Relaxed surfaces of ZnHfN2 (P3m1)

Miller indices refer to the conventional cell with roughly a = 3.2 Å, c = 5.3 Å. A slab's termination, or an adsorbate's site, needn't be the most stable one. Unless it was free, the lattice is the bulk crystal's, which may come from another functional.

A (11-20) slab with H added as an adsorbate (1 H, 5 Hf, 10 N and 5 Zn atoms, net moment 1 μB), relaxed in r2SCAN with the first 12 atoms held:
21
Lattice="5.2809 0 0 0 5.6222 0 0 0 21.4919" pbc="T T F"
Zn 4.921 0.741 6.068
N 3.365 5.391 6.186
N 1.04 1.935 6.336
Hf 2.273 3.671 6.43
Hf 2.378 0.805 7.761
N 3.406 2.704 7.795
N 1.193 4.56 7.929
Zn 0.054 2.804 7.957
N 1.085 1.774 9.496
Hf 2.557 3.671 9.496
Zn 0.063 5.613 9.496
N 3.427 5.567 9.496
Zn 0.045 2.711 11.052
N 1.161 4.565 11.08
Hf 2.486 0.84 11.21
N 3.404 2.735 11.181
N 1.013 1.79 12.601
Hf 2.297 3.761 12.598
N 3.416 5.39 12.693
Zn 0.022 5.525 12.781
H 0.636 1.998 13.528

A (11-20) slab with H added as an adsorbate (1 H, 5 Hf, 10 N and 5 Zn atoms, net moment 1 μB), relaxed in r2SCAN with the first 12 atoms held:
21
Lattice="5.2809 0 0 0 5.6222 0 0 0 21.4919" pbc="T T F"
Zn 4.921 0.741 6.068
N 3.365 5.391 6.186
N 1.04 1.935 6.336
Hf 2.273 3.671 6.43
Hf 2.378 0.805 7.761
N 3.406 2.704 7.795
N 1.193 4.56 7.929
Zn 0.054 2.804 7.957
N 1.085 1.774 9.496
Hf 2.557 3.671 9.496
Zn 0.063 5.613 9.496
N 3.427 5.567 9.496
N 1.139 4.559 11.039
Zn -0.001 2.705 11.055
Hf 2.386 0.878 11.171
N 3.369 2.751 11.211
N 1.061 1.855 12.59
Hf 2.101 3.658 12.592
N 3.387 5.427 12.861
Zn 0.037 0.199 12.997
H 3.02 0.308 13.675

A (11-20) slab with H added as an adsorbate (1 H, 5 Hf, 10 N and 5 Zn atoms, net moment 1 μB), relaxed in r2SCAN with the first 12 atoms held:
21
Lattice="5.2809 0 0 0 5.6222 0 0 0 21.4919" pbc="T T F"
Zn 4.921 0.741 6.068
N 3.365 5.391 6.186
N 1.04 1.935 6.336
Hf 2.273 3.671 6.43
Hf 2.378 0.805 7.761
N 3.406 2.704 7.795
N 1.193 4.56 7.929
Zn 0.054 2.804 7.957
N 1.085 1.774 9.496
Hf 2.557 3.671 9.496
Zn 0.063 5.613 9.496
N 3.427 5.567 9.496
Zn 0.009 2.693 11.034
N 1.125 4.551 11.055
Hf 2.407 0.879 11.181
N 3.387 2.748 11.203
N 1.08 1.832 12.593
Hf 2.087 3.661 12.607
N 3.465 5.345 12.704
Zn 0.039 0.213 13.027
H 0.908 4.721 13.951

A (11-20) slab (5 Hf, 10 N and 5 Zn atoms), relaxed in r2SCAN with the first 12 atoms held:
20
Lattice="5.2809 0 0 0 5.6222 0 0 0 21.4919" pbc="T T F"
Zn 4.921 0.741 6.068
N 3.365 5.391 6.186
N 1.04 1.935 6.336
Hf 2.273 3.671 6.43
Hf 2.378 0.805 7.761
N 3.406 2.704 7.795
N 1.193 4.56 7.929
Zn 0.054 2.804 7.957
N 1.085 1.774 9.496
Hf 2.557 3.671 9.496
Zn 0.063 5.613 9.496
N 3.427 5.567 9.496
Zn 0.055 2.801 11.031
N 1.193 4.56 11.062
Hf 2.38 0.806 11.233
N 3.406 2.706 11.198
Hf 2.27 3.671 12.561
N 1.041 1.934 12.656
N 3.366 5.389 12.805
Zn 4.92 0.742 12.925

A (11-20) slab (6 Hf, 12 N and 6 Zn atoms), relaxed in r2SCAN:
24
Lattice="5.2809 0 0 0 5.6222 0 0 0 23.1149" pbc="T T F"
Zn 4.946 0.71 7.352
N 3.367 5.395 7.431
N 1.032 1.944 7.618
Hf 2.265 3.676 7.708
Hf 2.388 0.815 8.961
N 3.376 2.724 9.087
N 1.145 4.607 9.134
Zn 0.019 2.843 9.212
Zn 0.068 5.596 10.736
N 3.428 5.553 10.706
N 1.088 1.812 10.8
Hf 2.456 3.683 10.838
Hf 2.456 0.872 12.277
N 1.088 4.623 12.315
N 3.428 2.742 12.409
Zn 0.068 2.785 12.379
Zn 0.019 0.032 13.903
N 1.145 1.796 13.981
N 3.376 5.535 14.028
Hf 2.388 3.626 14.154
Hf 2.265 0.865 15.407
N 1.032 4.755 15.497
N 3.367 2.583 15.684
Zn 4.946 3.521 15.763

A (11-20) slab with CO added as an adsorbate (1 C, 12 Hf, 24 N, 1 O and 12 Zn atoms), relaxed in r2SCAN with the first 24 atoms held:
50
Lattice="5.2809 5.6222 0 -5.2809 5.6222 0 0 0 23.1149" pbc="T T F"
Zn -0.335 0.71 6.102
Zn -0.335 6.332 6.102
N -1.914 5.395 6.181
N 3.367 5.395 6.181
N 1.032 1.944 6.368
N 1.032 7.566 6.368
Hf -3.016 3.676 6.458
Hf 2.265 3.676 6.458
Hf -2.893 6.437 7.711
Hf 2.388 6.437 7.711
N -1.905 2.724 7.837
N -1.905 8.346 7.837
N -4.136 4.607 7.884
N 1.145 4.607 7.884
Zn 0.019 2.843 7.962
Zn 0.019 8.465 7.962
N 1.088 1.812 9.55
Zn -5.212 5.596 9.486
N -1.853 5.553 9.456
Zn 0.068 5.596 9.486
N 3.428 5.553 9.456
N 1.088 7.434 9.55
Hf -2.825 3.683 9.588
Hf 2.456 3.683 9.588
Hf -2.842 6.499 11.047
Hf 2.462 6.496 11.03
Zn 0.072 2.74 11.149
N -4.184 4.615 11.081
N 1.093 4.616 11.074
Zn 0.059 8.416 11.142
N -1.845 2.745 11.153
N -1.862 8.37 11.173
Zn 0.024 5.657 12.641
Zn -0.008 0.015 12.712
N 1.148 1.781 12.727
N 1.141 7.425 12.724
N -1.89 5.543 12.791
N 3.353 5.557 12.773
Hf -2.882 3.62 12.859
Hf 2.308 3.66 12.858
N 1.021 4.748 14.235
N -4.204 4.785 14.244
Hf -3.001 6.406 14.216
Hf 2.247 6.496 14.167
N -1.946 2.603 14.439
N -1.985 8.427 14.463
Zn -0.386 3.577 14.56
Zn 0.266 8.995 15.066
C -1.227 7.821 15.34
O -1.636 6.712 15.887

A (11-20) slab with CO added as an adsorbate (1 C, 12 Hf, 24 N, 1 O and 12 Zn atoms), relaxed in r2SCAN with the first 24 atoms held:
50
Lattice="5.2809 5.6222 0 -5.2809 5.6222 0 0 0 23.1149" pbc="T T F"
Zn -0.335 0.71 6.102
Zn -0.335 6.332 6.102
N -1.914 5.395 6.181
N 3.367 5.395 6.181
N 1.032 1.944 6.368
N 1.032 7.566 6.368
Hf -3.016 3.676 6.458
Hf 2.265 3.676 6.458
Hf -2.893 6.437 7.711
Hf 2.388 6.437 7.711
N -1.905 2.724 7.837
N -1.905 8.346 7.837
N -4.136 4.607 7.884
N 1.145 4.607 7.884
Zn 0.019 2.843 7.962
Zn 0.019 8.465 7.962
N 1.088 1.812 9.55
Zn -5.212 5.596 9.486
N -1.853 5.553 9.456
Zn 0.068 5.596 9.486
N 3.428 5.553 9.456
N 1.088 7.434 9.55
Hf -2.825 3.683 9.588
Hf 2.456 3.683 9.588
N 1.096 4.622 11.048
N -1.832 2.742 11.145
Zn 0.085 2.78 11.094
N -4.185 4.621 11.075
Hf -2.872 6.476 11.057
Hf 2.514 6.486 11.059
Zn 0.057 8.418 11.1
N -1.869 8.348 11.182
Zn 0.014 5.67 12.386
N -1.852 5.518 12.708
N 1.136 7.393 12.689
Zn 0.042 0.079 12.81
N 1.118 1.824 12.813
N 3.37 5.503 12.801
Hf -2.925 3.631 12.869
Hf 2.461 3.57 12.929
Zn -0.168 2.834 14.026
Hf 2.215 6.538 14.191
N 0.843 4.573 14.27
N -4.129 4.807 14.29
N -1.978 2.563 14.353
Hf -2.566 6.319 14.387
N -1.825 8.277 14.433
Zn -0.221 9.183 14.591
C 0.317 5.556 15.01
O -0.921 5.548 15.415

A (11-20) slab with CO added as an adsorbate (1 C, 12 Hf, 24 N, 1 O and 12 Zn atoms), relaxed in r2SCAN with the first 24 atoms held:
50
Lattice="5.2809 5.6222 0 -5.2809 5.6222 0 0 0 23.1149" pbc="T T F"
Zn -0.335 0.71 6.102
Zn -0.335 6.332 6.102
N -1.914 5.395 6.181
N 3.367 5.395 6.181
N 1.032 1.944 6.368
N 1.032 7.566 6.368
Hf -3.016 3.676 6.458
Hf 2.265 3.676 6.458
Hf -2.893 6.437 7.711
Hf 2.388 6.437 7.711
N -1.905 2.724 7.837
N -1.905 8.346 7.837
N -4.136 4.607 7.884
N 1.145 4.607 7.884
Zn 0.019 2.843 7.962
Zn 0.019 8.465 7.962
N 1.088 1.812 9.55
Zn -5.212 5.596 9.486
N -1.853 5.553 9.456
Zn 0.068 5.596 9.486
N 3.428 5.553 9.456
N 1.088 7.434 9.55
Hf -2.825 3.683 9.588
Hf 2.456 3.683 9.588
Hf -2.852 6.507 11.026
Zn 0.074 2.756 11.145
N -4.196 4.618 11.063
N 1.114 4.605 11.091
Hf 2.477 6.49 11.074
Zn 0.04 8.422 11.098
N -1.848 2.746 11.167
N -1.875 8.373 11.179
Zn -0.006 5.582 12.563
Zn -0.079 0.176 12.749
N 1.161 1.825 12.726
N -1.918 5.511 12.727
N 1.061 7.423 12.664
Hf -2.952 3.63 12.824
Hf 2.337 3.704 12.892
N 3.288 5.585 12.871
N 0.971 4.65 14.194
N -4.212 4.867 14.217
Hf -2.978 6.42 14.151
Hf 1.971 6.597 14.265
N -2.064 2.595 14.427
Zn -0.475 3.528 14.515
N -1.755 8.282 14.59
Zn -0.168 9.338 14.791
C -1.134 7.212 15.103
O 0.115 7.349 15.499

A (11-20) slab with CO added as an adsorbate (1 C, 12 Hf, 24 N, 1 O and 12 Zn atoms), relaxed in r2SCAN with the first 24 atoms held:
50
Lattice="5.2809 5.6222 0 -5.2809 5.6222 0 0 0 23.1149" pbc="T T F"
Zn -0.335 0.71 6.102
Zn -0.335 6.332 6.102
N -1.914 5.395 6.181
N 3.367 5.395 6.181
N 1.032 1.944 6.368
N 1.032 7.566 6.368
Hf -3.016 3.676 6.458
Hf 2.265 3.676 6.458
Hf -2.893 6.437 7.711
Hf 2.388 6.437 7.711
N -1.905 2.724 7.837
N -1.905 8.346 7.837
N -4.136 4.607 7.884
N 1.145 4.607 7.884
Zn 0.019 2.843 7.962
Zn 0.019 8.465 7.962
N 1.088 1.812 9.55
Zn -5.212 5.596 9.486
N -1.853 5.553 9.456
Zn 0.068 5.596 9.486
N 3.428 5.553 9.456
N 1.088 7.434 9.55
Hf -2.825 3.683 9.588
Hf 2.456 3.683 9.588
Hf 2.441 6.499 11.031
N -1.845 2.742 11.148
Zn 0.076 2.771 11.135
N -4.19 4.619 11.074
N 1.091 4.614 11.071
Hf -2.8 6.501 11.056
N -1.861 8.379 11.179
Zn 0.063 8.388 11.168
Zn 5.26 5.621 12.523
N 1.116 1.776 12.747
Zn 0.005 5.682 12.661
N 1.165 7.408 12.682
N 3.363 5.547 12.799
N -1.906 5.56 12.803
Hf -2.867 3.638 12.859
Hf 2.342 3.67 12.888
N -4.304 4.659 14.104
Hf 2.237 6.529 14.155
Hf -3.019 6.571 14.224
N 1.008 4.795 14.251
N -1.956 2.646 14.431
Zn -0.36 3.562 14.547
N -2.055 8.275 14.497
Zn -0.943 9.399 15.337
C 0.563 10.578 15.325
O -4.123 5.876 16.002

A (11-20) slab (12 Hf, 24 N and 12 Zn atoms), relaxed in r2SCAN with the first 24 atoms held:
48
Lattice="5.2809 5.6222 0 -5.2809 5.6222 0 0 0 23.1149" pbc="T T F"
Zn -0.335 0.71 6.102
Zn -0.335 6.332 6.102
N -1.914 5.395 6.181
N 3.367 5.395 6.181
N 1.032 1.944 6.368
N 1.032 7.566 6.368
Hf -3.016 3.676 6.458
Hf 2.265 3.676 6.458
Hf -2.893 6.437 7.711
Hf 2.388 6.437 7.711
N -1.905 2.724 7.837
N -1.905 8.346 7.837
N -4.136 4.607 7.884
N 1.145 4.607 7.884
Zn 0.019 2.843 7.962
Zn 0.019 8.465 7.962
N 1.088 1.812 9.55
Zn -5.212 5.596 9.486
N -1.853 5.553 9.456
Zn 0.068 5.596 9.486
N 3.428 5.553 9.456
N 1.088 7.434 9.55
Hf -2.825 3.683 9.588
Hf 2.456 3.683 9.588
Hf -2.824 6.494 11.028
Hf 2.457 6.494 11.028
Zn 0.068 2.785 11.128
N -4.193 4.623 11.066
N 1.088 4.623 11.066
Zn 0.068 8.407 11.128
N -1.853 2.743 11.159
N -1.853 8.365 11.159
Zn 0.018 0.031 12.651
N 1.144 1.796 12.73
Zn 0.018 5.655 12.652
N 1.145 7.418 12.731
N -1.906 5.536 12.779
N 3.375 5.536 12.779
Hf -2.895 3.626 12.904
Hf 2.385 3.627 12.904
N -4.251 4.755 14.247
N 1.03 4.756 14.247
Hf -3.016 6.489 14.157
Hf 2.265 6.489 14.158
N -1.917 2.586 14.435
N -1.917 8.208 14.435
Zn -0.34 3.527 14.516
Zn -0.34 9.149 14.517

A (11-20) slab with O added as an adsorbate (5 Hf, 10 N, 1 O and 5 Zn atoms), relaxed in r2SCAN with the first 12 atoms held:
21
Lattice="5.2809 0 0 0 5.6222 0 0 0 21.4919" pbc="T T F"
Zn 4.921 0.741 6.068
N 3.365 5.391 6.186
N 1.04 1.935 6.336
Hf 2.273 3.671 6.43
Hf 2.378 0.805 7.761
N 3.406 2.704 7.795
N 1.193 4.56 7.929
Zn 0.054 2.804 7.957
N 1.085 1.774 9.496
Hf 2.557 3.671 9.496
Zn 0.063 5.613 9.496
N 3.427 5.567 9.496
Zn 0.018 2.807 11.024
N 1.155 4.573 11.052
Hf 2.339 0.847 11.156
N 3.393 2.711 11.182
N 1.053 1.908 12.607
Hf 2.178 3.647 12.604
N 3.407 5.469 12.815
Zn 5.061 0.654 13.036
O 2.538 5.086 13.962

A (11-20) slab with O added as an adsorbate (5 Hf, 10 N, 1 O and 5 Zn atoms, net moment 1.9 μB), relaxed in r2SCAN with the first 12 atoms held:
21
Lattice="5.2809 0 0 0 5.6222 0 0 0 21.4919" pbc="T T F"
Zn 4.921 0.741 6.068
N 3.365 5.391 6.186
N 1.04 1.935 6.336
Hf 2.273 3.671 6.43
Hf 2.378 0.805 7.761
N 3.406 2.704 7.795
N 1.193 4.56 7.929
Zn 0.054 2.804 7.957
N 1.085 1.774 9.496
Hf 2.557 3.671 9.496
Zn 0.063 5.613 9.496
N 3.427 5.567 9.496
Zn 0.013 2.749 11.04
N 1.139 4.554 10.998
Hf 2.386 0.892 11.167
N 3.399 2.716 11.153
N 1.054 1.84 12.554
N 3.478 5.378 12.649
Hf 2.041 3.737 12.723
Zn 5.251 0.32 13.161
O 1.046 4.681 14.055

A (11-20) slab with S added as an adsorbate (5 Hf, 10 N, 1 S and 5 Zn atoms), relaxed in r2SCAN with the first 12 atoms held:
21
Lattice="5.2809 0 0 0 5.6222 0 0 0 21.4919" pbc="T T F"
Zn 4.921 0.741 6.068
N 3.365 5.391 6.186
N 1.04 1.935 6.336
Hf 2.273 3.671 6.43
Hf 2.378 0.805 7.761
N 3.406 2.704 7.795
N 1.193 4.56 7.929
Zn 0.054 2.804 7.957
N 1.085 1.774 9.496
Hf 2.557 3.671 9.496
Zn 0.063 5.613 9.496
N 3.427 5.567 9.496
Zn 5.278 2.763 10.998
N 1.149 4.576 11.051
Hf 2.356 0.841 11.172
N 3.379 2.724 11.191
N 1.003 1.902 12.543
Hf 2.122 3.602 12.588
N 3.331 5.522 12.935
Zn 5.187 0.477 13.17
S 2.257 5.295 14.372

A (11-20) slab with S added as an adsorbate (5 Hf, 10 N, 1 S and 5 Zn atoms), relaxed in r2SCAN with the first 12 atoms held:
21
Lattice="5.2809 0 0 0 5.6222 0 0 0 21.4919" pbc="T T F"
Zn 4.921 0.741 6.068
N 3.365 5.391 6.186
N 1.04 1.935 6.336
Hf 2.273 3.671 6.43
Hf 2.378 0.805 7.761
N 3.406 2.704 7.795
N 1.193 4.56 7.929
Zn 0.054 2.804 7.957
N 1.085 1.774 9.496
Hf 2.557 3.671 9.496
Zn 0.063 5.613 9.496
N 3.427 5.567 9.496
Zn 0.013 2.806 10.972
N 1.199 4.559 11
Hf 2.277 0.819 11.197
N 3.393 2.707 11.205
N 1.019 2.009 12.544
Hf 2.232 3.656 12.564
N 2.953 5.496 13.1
Zn 5.068 1.458 13.721
S 3.176 0.886 14.483

A (11-20) slab with H added as an adsorbate (1 H, 5 Hf, 10 N and 5 Zn atoms, net moment 1 μB), relaxed in RPBE with the first 12 atoms held:
21
Lattice="5.3722 0 0 0 5.7003 0 0 0 21.5821" pbc="T T F"
Zn 4.998 3.612 6.026
N 3.416 2.613 6.18
N 1.067 4.814 6.317
Hf 2.317 0.871 6.444
Hf 2.423 3.662 7.777
N 3.459 5.587 7.821
N 1.233 1.774 7.949
Zn 0.055 5.685 7.965
Hf 2.595 0.874 9.541
N 3.478 2.79 9.541
Zn 0.05 2.861 9.541
N 1.114 4.645 9.541
N 1.181 1.771 11.094
Zn 5.363 5.593 11.145
Hf 2.404 3.743 11.234
N 3.418 5.631 11.277
Hf 2.145 0.866 12.66
N 1.089 4.745 12.696
N 3.415 2.657 12.986
Zn 0.012 3.091 13.185
H 3.023 3.155 13.8

A (11-20) slab with H added as an adsorbate (1 H, 5 Hf, 10 N and 5 Zn atoms, net moment 1 μB), relaxed in RPBE with the first 12 atoms held:
21
Lattice="5.3722 0 0 0 5.7003 0 0 0 21.5821" pbc="T T F"
Zn 4.998 3.612 6.026
N 3.416 2.613 6.18
N 1.067 4.814 6.317
Hf 2.317 0.871 6.444
Hf 2.423 3.662 7.777
N 3.459 5.587 7.821
N 1.233 1.774 7.949
Zn 0.055 5.685 7.965
Hf 2.595 0.874 9.541
N 3.478 2.79 9.541
Zn 0.05 2.861 9.541
N 1.114 4.645 9.541
N 1.163 1.759 11.105
Zn 0.003 5.572 11.112
Hf 2.445 3.744 11.265
N 3.437 5.633 11.271
Hf 2.126 0.889 12.679
N 1.104 4.714 12.696
N 3.481 2.593 12.804
Zn 5.364 3.099 13.182
H 0.878 1.912 14.045

A (11-20) slab (5 Hf, 10 N and 5 Zn atoms), relaxed in RPBE with the first 12 atoms held:
20
Lattice="5.3722 0 0 0 5.7003 0 0 0 21.5821" pbc="T T F"
Zn 4.998 3.612 6.026
N 3.416 2.613 6.18
N 1.067 4.814 6.317
Hf 2.317 0.871 6.444
Hf 2.423 3.662 7.777
N 3.459 5.587 7.821
N 1.233 1.774 7.949
Zn 0.055 5.685 7.965
Hf 2.595 0.874 9.541
N 3.478 2.79 9.541
Zn 0.05 2.861 9.541
N 1.114 4.645 9.541
N 1.235 1.772 11.134
Zn 0.058 5.681 11.117
Hf 2.428 3.661 11.305
N 3.461 5.587 11.26
Hf 2.319 0.869 12.637
N 1.071 4.811 12.767
N 3.422 2.61 12.899
Zn 5.003 3.609 13.057
